Relaxed point defects in YRuO3 (Pnma)

Each is one defect in a periodic cell, named by the atoms that it adds and removes. Nearby atoms may have rearranged, and its site needn't be the most stable one. Unless it was free, the lattice is the bulk crystal's, which may come from another functional.

One interstitial Co atom (CoO48Ru16Y16, net moment 3 μB), relaxed in r2SCAN with the lattice free:
81
Lattice="-0.0404 -0.0031 -10.3758 5.9093 -7.5047 -5.1671 -11.7867 -0.0005 20.7055" pbc="T T T"
O 4.793 -7.098 -13.889
Y 3.422 -5.657 -10.207
O 1.814 -4.201 -9.487
O 4.775 -7.088 -8.706
Ru 2.925 -3.754 -7.804
Y -0.536 -1.908 -7.617
O 2.583 -5.631 -7.146
O 1.059 -3.365 -6.883
O -1.833 -0.481 -6.104
Ru -0.011 -3.792 -5.203
Ru -0.012 -0.023 -5.191
Y 3.467 -5.647 -5.085
O 0.333 -1.908 -4.513
O 1.86 -7.079 -4.362
O 1.886 -4.193 -4.297
O -1.124 -7.071 -3.525
O -1.074 -4.158 -3.476
O -2.644 -1.885 -3.315
Y 0.795 -5.676 -2.863
Ru -2.986 -0.006 -2.64
Co -1.774 -5.624 -2.367
Y -0.514 -1.906 -2.424
O 2.738 -5.602 -1.906
O 1.13 -3.32 -1.686
O -1.869 -0.393 -0.957
O -1.87 -3.233 -0.889
O -0.426 -5.632 -0.815
Y -3.442 -1.811 -0.141
Ru -0.011 -3.748 -0.036
Ru -0.003 -0.02 -0.028
Y -2.52 -5.622 0.357
O 0.359 -1.899 0.674
O 1.842 -7.071 0.883
O -4.133 -4.191 0.927
O -1.115 -7.074 1.657
O -1.111 -4.191 1.659
O -2.6 -1.905 1.901
Y 0.503 -5.63 2.393
Ru -2.976 -3.74 2.571
Ru -2.906 -0.014 2.563
Y -6.426 -1.864 2.742
O -3.372 -5.642 3.191
O -4.802 -0.408 3.447
O -4.813 -3.285 3.475
O -1.846 -3.367 4.275
O -7.773 -0.531 4.256
O -6.239 -5.634 4.465
O -0.367 -5.63 4.487
Y -3.421 -1.864 4.971
Ru 0.014 -7.486 5.146
Ru -5.919 -3.739 5.132
Ru -5.929 -0.009 5.12
Y -2.56 -5.625 5.197
O -5.552 -1.86 5.82
O -4.099 -7.069 6.058
O -4.1 -4.199 6.063
O -7.007 -4.191 6.804
O -8.499 -1.873 7.052
Y -5.439 -5.633 7.543
Ru -8.819 -3.731 7.741
Ru -8.892 -0.03 7.732
Ru -3.02 -3.701 7.793
Y -6.387 -1.828 7.903
O -4.811 -0.392 8.64
O -3.479 -5.63 8.701
O -4.794 -3.239 8.677
O -7.715 -3.264 9.397
O -7.771 -0.4 9.424
O -6.235 -5.631 9.663
Y -9.351 -1.88 10.151
Ru -5.899 -3.73 10.334
O -5.56 -1.854 11.02
O -4.066 -7.094 11.293
O -7.02 -4.191 11.982
O -8.512 -1.876 12.227
Y -5.443 -5.638 12.735
Ru -8.929 -0.05 12.953
O -10.691 -0.529 13.857
O -7.745 -3.364 14.578
Y -9.32 -1.934 15.372
O -10.691 -0.472 19.012
